Relaxed structures: F-43m InSb(100) on I-4 BPO4(100)

4 cells of InSb(100) on 3 of BPO4(100), with [010] along [001]; the film is strained by +1.8% and −1.0% in the plane and −0.4% along its normal. The learned potential PET-MAD placed the film on the substrate, for up to three pairs of terminations. DFT then relaxed up to 6 Å on each side of the interface, with the rest of the substrate held and the rest of the film rigid, and the same atoms of each slab alone.

The interface (27 B, 28 In, 108 O, 27 P and 28 Sb atoms), relaxed in r2SCAN+rVV10:
218
Lattice="0 6.6485 0 -12.9252 0 0 0 0 56" pbc="T T F"
O -10.154 2.576 7.036
O -5.845 2.576 7.036
O -1.537 2.576 7.036
O -11.999 0.884 7.641
O -7.691 0.884 7.641
O -3.383 0.884 7.641
P -10.765 1.774 8.071
P -6.456 1.774 8.071
P -2.148 1.774 8.071
B -12.838 0.277 8.529
B -8.53 0.277 8.529
B -4.221 0.277 8.529
O -9.812 0.647 8.731
O -5.503 0.647 8.731
O -1.195 0.647 8.731
O -11.369 2.471 9.337
O -7.061 2.471 9.337
O -2.752 2.471 9.337
O -12.335 5.855 9.259
O -8.027 5.855 9.259
O -3.719 5.855 9.259
O -9.739 4.144 9.748
O -5.431 4.144 9.748
O -1.123 4.144 9.748
B -10.776 3.299 10.342
B -6.468 3.299 10.342
B -2.16 3.299 10.342
P -8.637 4.974 10.385
P -4.329 4.974 10.385
P -0.021 4.974 10.385
O -11.812 4.141 10.97
O -7.503 4.141 10.97
O -3.195 4.141 10.97
O -10.15 2.506 11.417
O -5.842 2.506 11.417
O -1.534 2.506 11.417
O -9.239 5.829 11.5
O -4.93 5.829 11.5
O -0.622 5.829 11.5
O -11.888 0.816 11.916
O -7.58 0.816 11.916
O -3.272 0.816 11.916
B -8.617 0 12.543
B -4.309 0 12.543
B -0.001 0 12.543
P -10.771 1.666 12.534
P -6.462 1.666 12.534
P -2.154 1.666 12.534
O -9.658 0.819 13.161
O -5.35 0.819 13.161
O -1.041 0.819 13.161
O -12.306 5.829 13.583
O -7.997 5.829 13.583
O -3.689 5.829 13.583
O -11.39 2.505 13.654
O -7.082 2.505 13.654
O -2.773 2.505 13.654
O -9.729 4.143 14.076
O -5.421 4.143 14.076
O -1.113 4.143 14.076
B -10.771 3.324 14.695
B -6.463 3.324 14.695
B -2.154 3.324 14.695
P -8.617 4.986 14.695
P -4.308 4.986 14.695
P 0 4.986 14.695
O -11.812 4.143 15.315
O -7.504 4.143 15.315
O -3.196 4.143 15.315
O -10.152 2.505 15.737
O -5.843 2.505 15.737
O -1.535 2.505 15.737
O -9.236 5.829 15.808
O -4.928 5.829 15.808
O -0.619 5.829 15.808
O -11.884 0.819 16.23
O -7.575 0.819 16.23
O -3.267 0.819 16.23
B -8.617 0 16.85
B -4.308 0 16.85
B 0 0 16.85
P -10.771 1.662 16.85
P -6.463 1.662 16.85
P -2.154 1.662 16.85
O -9.658 0.819 17.469
O -5.35 0.819 17.469
O -1.041 0.819 17.469
O -12.306 5.829 17.891
O -7.997 5.829 17.891
O -3.689 5.829 17.891
O -11.39 2.505 17.962
O -7.082 2.505 17.962
O -2.773 2.505 17.962
O -9.729 4.143 18.385
O -5.421 4.143 18.385
O -1.113 4.143 18.385
B -10.771 3.324 19.004
B -6.463 3.324 19.004
B -2.154 3.324 19.004
P -8.617 4.986 19.004
P -4.308 4.986 19.004
P 0 4.986 19.004
O -11.812 4.143 19.623
O -7.504 4.143 19.623
O -3.196 4.143 19.623
O -10.152 2.505 20.045
O -5.843 2.505 20.045
O -1.535 2.505 20.045
O -9.236 5.829 20.117
O -4.928 5.829 20.117
O -0.619 5.829 20.117
O -11.884 0.819 20.539
O -7.575 0.819 20.539
O -3.267 0.819 20.539
B -8.617 0.001 21.154
B -4.31 0.004 21.156
B -0.003 0.007 21.155
P -10.771 1.665 21.166
P -6.464 1.667 21.164
P -2.159 1.67 21.164
O -9.652 0.817 21.786
O -5.347 0.819 21.782
O -1.041 0.822 21.785
O -12.302 5.845 22.206
O -7.995 5.822 22.194
O -3.685 5.846 22.208
O -11.396 2.505 22.284
O -7.083 2.52 22.27
O -2.785 2.527 22.265
O -9.726 4.129 22.728
O -5.417 4.159 22.731
O -1.115 4.163 22.716
B -2.153 3.316 23.337
P -12.907 4.987 23.318
P -8.586 4.958 23.309
P -4.285 4.989 23.325
B -10.773 3.298 23.359
B -6.447 3.297 23.35
O -7.484 4.133 23.95
O -11.807 4.151 23.951
O -3.179 4.157 23.952
O -5.842 2.448 24.326
O -1.547 2.466 24.316
O -10.178 2.468 24.363
O -9.189 5.828 24.445
O -4.886 5.861 24.465
O -0.593 5.855 24.456
O -7.372 0.602 24.94
O -11.705 0.609 24.959
O -3.093 0.637 24.98
B -8.651 0.234 25.169
B -4.379 0.274 25.209
B -0.072 0.269 25.188
P -10.738 1.715 25.611
P -6.461 1.767 25.599
P -2.143 1.782 25.589
O -9.492 0.868 26.028
O -0.895 0.942 26.04
O -5.212 0.923 26.071
O -7.116 2.606 26.574
O -2.779 2.651 26.561
O -11.329 2.48 26.695
In -3.583 2.739 29.112
In -10.194 2.789 29.143
Sb -5.485 4.675 29.282
Sb -8.3 0.85 29.39
Sb -12.028 4.768 29.387
Sb -1.76 0.774 29.486
In -6.892 2.789 31.032
In -0.435 2.8 31.102
In -10.147 6.117 31.127
In -3.708 6.066 31.119
Sb -5.299 1.134 32.724
Sb -8.513 4.423 32.72
Sb -11.75 1.139 32.752
Sb -2.069 4.429 32.751
In -10.132 2.773 34.355
In -3.669 2.773 34.355
In -6.901 6.098 34.355
In -0.438 6.098 34.355
Sb -8.516 1.111 35.979
Sb -2.054 1.111 35.979
Sb -11.747 4.436 35.979
Sb -5.285 4.436 35.979
In -6.901 2.773 37.604
In -0.438 2.773 37.604
In -10.132 6.098 37.604
In -3.669 6.098 37.604
Sb -11.747 1.111 39.229
Sb -5.285 1.111 39.229
Sb -8.516 4.436 39.229
Sb -2.054 4.436 39.229
In -10.132 2.773 40.853
In -3.669 2.773 40.853
In -6.901 6.098 40.853
In -0.438 6.098 40.853
Sb -8.516 1.111 42.478
Sb -2.054 1.111 42.478
Sb -11.747 4.436 42.478
Sb -5.285 4.436 42.478
In -6.901 2.773 44.103
In -0.438 2.773 44.103
In -10.132 6.098 44.103
In -3.669 6.098 44.103
Sb -11.761 1.118 45.71
Sb -5.298 1.118 45.71
Sb -8.506 4.426 45.708
Sb -2.043 4.426 45.708
In -10.127 2.766 47.358
In -3.664 2.766 47.358
In -6.901 6.091 47.365
In -0.438 6.091 47.365
In -6.891 2.76 49.002
In -0.429 2.76 49.002
Sb -11.478 4.69 49.049
Sb -5.016 4.69 49.049
Sb -8.783 0.843 49.054
Sb -2.32 0.843 49.054

The strained slab of F-43m InSb(100) alone (28 In and 28 Sb atoms), relaxed in r2SCAN+rVV10:
56
Lattice="0 6.6485 0 -12.9252 0 0 0 0 33.6" pbc="T T F"
In -10.125 2.747 6.833
In -3.663 2.749 6.833
Sb -8.242 0.829 6.941
Sb -1.781 0.83 6.941
Sb -12.008 4.665 6.943
Sb -5.546 4.666 6.943
In -6.895 2.748 8.675
In -0.433 2.747 8.675
In -10.125 6.072 8.661
In -3.663 6.073 8.662
Sb -11.733 1.09 10.315
Sb -5.271 1.091 10.316
Sb -8.516 4.41 10.316
Sb -2.054 4.41 10.316
In -10.125 2.752 11.927
In -3.663 2.752 11.927
In -6.894 6.076 11.927
In -0.431 6.076 11.927
Sb -8.51 1.09 13.552
Sb -2.047 1.09 13.552
Sb -11.741 4.414 13.552
Sb -5.278 4.414 13.552
In -6.894 2.752 15.176
In -0.431 2.752 15.176
In -10.125 6.076 15.176
In -3.663 6.076 15.176
Sb -11.741 1.09 16.801
Sb -5.278 1.09 16.801
Sb -8.51 4.414 16.801
Sb -2.047 4.414 16.801
In -10.125 2.752 18.425
In -3.663 2.752 18.425
In -6.894 6.076 18.425
In -0.431 6.076 18.425
Sb -8.51 1.09 20.05
Sb -2.047 1.09 20.05
Sb -11.741 4.414 20.05
Sb -5.278 4.414 20.05
In -6.894 2.752 21.675
In -0.431 2.752 21.675
In -10.125 6.076 21.675
In -3.663 6.076 21.675
Sb -11.755 1.096 23.283
Sb -5.292 1.096 23.283
Sb -8.499 4.404 23.28
Sb -2.037 4.404 23.28
In -10.12 2.745 24.93
In -3.657 2.745 24.93
In -6.894 6.069 24.938
In -0.432 6.069 24.938
Sb -8.776 0.822 26.626
Sb -2.314 0.822 26.626
In -6.885 2.738 26.574
In -0.422 2.738 26.574
Sb -11.472 4.668 26.621
Sb -5.009 4.668 26.621

The interface (27 B, 28 In, 108 O, 27 P and 28 Sb atoms), relaxed in r2SCAN+rVV10:
218
Lattice="0 6.6485 0 -12.9252 0 0 0 0 57.6" pbc="T T F"
O -10.154 2.576 7.071
O -5.845 2.576 7.071
O -1.537 2.576 7.071
O -11.999 0.884 7.676
O -7.691 0.884 7.676
O -3.383 0.884 7.676
P -10.765 1.774 8.106
P -6.456 1.774 8.106
P -2.148 1.774 8.106
B -12.838 0.277 8.564
B -8.53 0.277 8.564
B -4.221 0.277 8.564
O -9.812 0.647 8.766
O -5.503 0.647 8.766
O -1.195 0.647 8.766
O -12.335 5.855 9.294
O -8.027 5.855 9.294
O -3.719 5.855 9.294
O -11.369 2.471 9.372
O -7.061 2.471 9.372
O -2.752 2.471 9.372
O -9.739 4.144 9.783
O -5.431 4.144 9.783
O -1.123 4.144 9.783
B -10.776 3.299 10.377
B -6.468 3.299 10.377
B -2.16 3.299 10.377
P -8.637 4.974 10.42
P -4.329 4.974 10.42
P -0.021 4.974 10.42
O -11.812 4.141 11.005
O -7.503 4.141 11.005
O -3.195 4.141 11.005
O -10.15 2.506 11.451
O -5.842 2.506 11.451
O -1.534 2.506 11.451
O -9.239 5.829 11.535
O -4.93 5.829 11.535
O -0.622 5.829 11.535
O -11.888 0.816 11.951
O -7.58 0.816 11.951
O -3.272 0.816 11.951
B -8.617 0 12.578
B -4.309 0 12.578
B -0.001 0 12.578
P -10.771 1.666 12.569
P -6.462 1.666 12.569
P -2.154 1.666 12.569
O -9.658 0.819 13.195
O -5.35 0.819 13.195
O -1.041 0.819 13.195
O -12.306 5.829 13.618
O -7.997 5.829 13.618
O -3.689 5.829 13.618
O -11.39 2.505 13.689
O -7.082 2.505 13.689
O -2.773 2.505 13.689
O -9.729 4.143 14.111
O -5.421 4.143 14.111
O -1.113 4.143 14.111
B -10.771 3.324 14.73
B -6.463 3.324 14.73
B -2.154 3.324 14.73
P -8.617 4.986 14.73
P -4.308 4.986 14.73
P 0 4.986 14.73
O -11.812 4.143 15.35
O -7.504 4.143 15.35
O -3.196 4.143 15.35
O -10.152 2.505 15.772
O -5.843 2.505 15.772
O -1.535 2.505 15.772
O -9.236 5.829 15.843
O -4.928 5.829 15.843
O -0.619 5.829 15.843
O -11.884 0.819 16.265
O -7.575 0.819 16.265
O -3.267 0.819 16.265
B -8.617 0 16.884
B -4.308 0 16.884
B 0 0 16.884
P -10.771 1.662 16.884
P -6.463 1.662 16.884
P -2.154 1.662 16.884
O -9.658 0.819 17.504
O -5.35 0.819 17.504
O -1.041 0.819 17.504
O -12.306 5.829 17.926
O -7.997 5.829 17.926
O -3.689 5.829 17.926
O -11.39 2.505 17.997
O -7.082 2.505 17.997
O -2.773 2.505 17.997
O -9.729 4.143 18.419
O -5.421 4.143 18.419
O -1.113 4.143 18.419
B -10.771 3.324 19.039
B -6.463 3.324 19.039
B -2.154 3.324 19.039
P -8.617 4.986 19.039
P -4.308 4.986 19.039
P 0 4.986 19.039
O -11.812 4.143 19.658
O -7.504 4.143 19.658
O -3.196 4.143 19.658
O -10.152 2.505 20.08
O -5.843 2.505 20.08
O -1.535 2.505 20.08
O -9.236 5.829 20.151
O -4.928 5.829 20.151
O -0.619 5.829 20.151
O -11.884 0.819 20.574
O -7.575 0.819 20.574
O -3.267 0.819 20.574
B -8.62 0.001 21.183
P -10.773 1.661 21.203
P -6.458 1.661 21.196
P -2.151 1.667 21.204
B -12.923 6.643 21.204
B -4.298 6.647 21.18
O -9.647 0.816 21.82
O -5.34 0.813 21.816
O -1.037 0.818 21.817
O -12.299 5.829 22.241
O -8 5.805 22.214
O -3.661 5.81 22.197
O -11.408 2.476 22.33
O -7.079 2.514 22.303
O -2.77 2.515 22.318
O -9.728 4.079 22.742
O -1.114 4.168 22.729
O -5.415 4.154 22.775
P -8.606 4.928 23.306
P -4.267 4.991 23.331
B -10.798 3.273 23.4
B -6.458 3.306 23.378
B -2.123 3.329 23.375
P -12.918 4.994 23.377
O -11.809 4.131 23.987
O -7.497 4.134 23.978
O -3.179 4.162 23.991
O -10.182 2.459 24.427
O -5.889 2.465 24.387
O -1.514 2.536 24.395
O -9.221 5.805 24.433
O -4.86 5.94 24.41
O -0.596 5.829 24.501
O -7.358 0.535 24.913
O -11.726 0.623 25.025
O -3.066 0.704 24.982
B -8.648 0.188 25.149
B -4.338 0.319 25.185
P -10.73 1.635 25.632
P -6.486 1.702 25.606
P -2.066 1.791 25.641
B -12.897 6.597 25.595
O -9.443 0.814 26.053
O -5.196 0.932 26.069
O -0.904 0.923 26.135
O -7.201 2.394 26.662
O -2.692 2.608 26.686
O -11.196 2.415 26.786
Sb -5.195 4.577 27.42
Sb -12.604 5.574 27.714
In -2.413 5.158 28.07
In -11.677 3.139 28.86
In -7.122 5.674 29.175
In -4.58 2.974 29.606
Sb -12.85 1.038 30.353
Sb -9.424 4.514 30.35
Sb -6.233 1.138 30.78
Sb -2.634 4.519 30.853
In -10.931 6.396 32.059
In -7.788 3.098 32.224
In -0.917 2.78 32.294
In -4.357 6.266 32.262
Sb -9.26 1.333 33.841
Sb -2.797 1.333 33.841
Sb -12.491 4.657 33.841
Sb -6.028 4.657 33.841
In -10.875 2.995 35.466
In -4.413 2.995 35.466
In -7.644 6.319 35.466
In -1.181 6.319 35.466
Sb -12.491 1.333 37.09
Sb -6.028 1.333 37.09
Sb -9.26 4.657 37.09
Sb -2.797 4.657 37.09
In -7.644 2.995 38.715
In -1.181 2.995 38.715
In -10.875 6.319 38.715
In -4.413 6.319 38.715
Sb -9.26 1.333 40.34
Sb -2.797 1.333 40.34
Sb -12.491 4.657 40.34
Sb -6.028 4.657 40.34
In -10.875 2.995 41.964
In -4.413 2.995 41.964
In -7.644 6.319 41.964
In -1.181 6.319 41.964
Sb -12.491 1.333 43.589
Sb -6.028 1.333 43.589
Sb -9.26 4.657 43.589
Sb -2.797 4.657 43.589
In -7.635 2.972 45.205
In -1.173 2.972 45.205
In -10.884 6.339 45.203
In -4.421 6.339 45.203
Sb -12.496 4.663 46.836
Sb -6.034 4.663 46.836
Sb -9.268 1.335 46.872
Sb -2.805 1.335 46.872
In -10.489 3.404 48.374
In -4.027 3.404 48.374
In -8.057 5.912 48.363
In -1.595 5.912 48.363
Sb -9.223 4.622 50.479
Sb -2.761 4.622 50.479

The strained slab of F-43m InSb(100) alone (28 In and 28 Sb atoms), relaxed in r2SCAN+rVV10:
56
Lattice="0 6.6485 0 -12.9252 0 0 0 0 38.4" pbc="T T F"
Sb -4.826 3.818 7.588
Sb -12.733 5.423 8.449
In -2.738 5.583 8.766
In -3.841 1.635 9.266
In -6.622 4.76 9.506
In -11.623 3.023 9.711
Sb -9.018 3.693 10.732
Sb -12.305 0.389 10.762
Sb -5.877 0.42 10.902
Sb -2.71 3.634 10.963
In -7.562 2.004 12.518
In -1.094 2 12.523
In -10.632 5.334 12.455
In -4.317 5.32 12.53
Sb -9.112 0.317 14.137
Sb -2.649 0.317 14.137
Sb -12.343 3.641 14.137
Sb -5.88 3.641 14.137
In -10.727 1.979 15.762
In -4.265 1.979 15.762
In -7.496 5.303 15.762
In -1.033 5.303 15.762
Sb -12.343 0.317 17.387
Sb -5.88 0.317 17.387
Sb -9.112 3.641 17.387
Sb -2.649 3.641 17.387
In -7.496 1.979 19.011
In -1.033 1.979 19.011
In -10.727 5.303 19.011
In -4.265 5.303 19.011
Sb -9.112 0.317 20.636
Sb -2.649 0.317 20.636
Sb -12.343 3.641 20.636
Sb -5.88 3.641 20.636
In -10.727 1.979 22.261
In -4.265 1.979 22.261
In -7.496 5.303 22.261
In -1.033 5.303 22.261
Sb -12.343 0.317 23.885
Sb -5.88 0.317 23.885
Sb -9.112 3.641 23.885
Sb -2.649 3.641 23.885
In -7.487 1.957 25.501
In -1.025 1.957 25.501
In -10.736 5.323 25.5
In -4.273 5.323 25.5
Sb -12.348 3.647 27.133
Sb -5.886 3.647 27.133
Sb -9.12 0.32 27.168
Sb -2.658 0.32 27.168
In -10.341 2.388 28.671
In -3.879 2.388 28.671
In -7.909 4.896 28.66
In -1.447 4.896 28.66
Sb -9.075 3.606 30.775
Sb -2.613 3.606 30.775
